Relaxed structures from a DFT study of perovskite SrTiO3; (110) film clamped to the lattice of BaSnO3

They can include metastable forms, forms that only their symmetry keeps from distorting, and reference structures, such as a clean host or a free molecule. Many lattices were held, and may come from another functional. Learned potentials proposed many of the starting structures, and made any amorphous part.

A crystal, started in the perovskite structure (SrTiO3), loosely relaxed in PBEsol while clamped as a (110) film:
{"group": "Pmc2_1", "cell": {"a": 5.346, "b": 5.829, "c": 8.244}, "sites": [["O", "2a", 0, 0.0311, 0.4854], ["O", "2b", 0.5, 0.4704, 0.4865], ["O", "4c", 0.248, 0.2631, 0.7528], ["O", "4c", 0.2519, 0.2368, 0.2255], ["Sr", "2a", 0, 0.4935, 0.0218], ["Sr", "2b", 0.5, 0.0143, 0.5186], ["Ti", "2a", 0, 0.0164, 0.265], ["Ti", "2b", 0.5, 0.4885, 0.7673]]}

A crystal, started in the perovskite structure (SrTiO3), relaxed in PBEsol while clamped as a (110) film:
{"group": "Cc", "cell": {"a": 10.097, "b": 5.354, "c": 5.829, "beta": 125.26}, "sites": [["O", "4a", 0.0048, 0.0192, 0.014], ["O", "4a", 0.2482, 0.2699, 0.9925], ["O", "4a", 0.4819, 0.0229, 0.9493], ["Sr", "4a", 0.2221, 0.244, 0.5031], ["Ti", "4a", 0.4707, 0.2508, 0.2437]]}

A crystal, started in the perovskite structure (SrTiO3), relaxed in r2SCAN+rVV10 while clamped as a (110) film:
{"group": "Cc", "cell": {"a": 10.094, "b": 5.371, "c": 5.828, "beta": 125.26}, "sites": [["O", "4a", 0.0013, 0.0169, 0.0096], ["O", "4a", 0.2478, 0.2647, 0.9942], ["O", "4a", 0.4843, 0.0194, 0.9563], ["Sr", "4a", 0.2233, 0.2456, 0.4988], ["Ti", "4a", 0.4709, 0.2505, 0.2436]]}

A crystal, started in the perovskite structure (SrTiO3), relaxed in LDA while clamped as a (110) film:
{"group": "Cc", "cell": {"a": 10.006, "b": 5.283, "c": 5.777, "beta": 125.26}, "sites": [["O", "4a", 0.0043, 0.0196, 0.0164], ["O", "4a", 0.247, 0.2685, 0.9918], ["O", "4a", 0.4825, 0.0242, 0.9518], ["Sr", "4a", 0.2224, 0.2439, 0.5014], ["Ti", "4a", 0.4714, 0.2507, 0.2412]]}
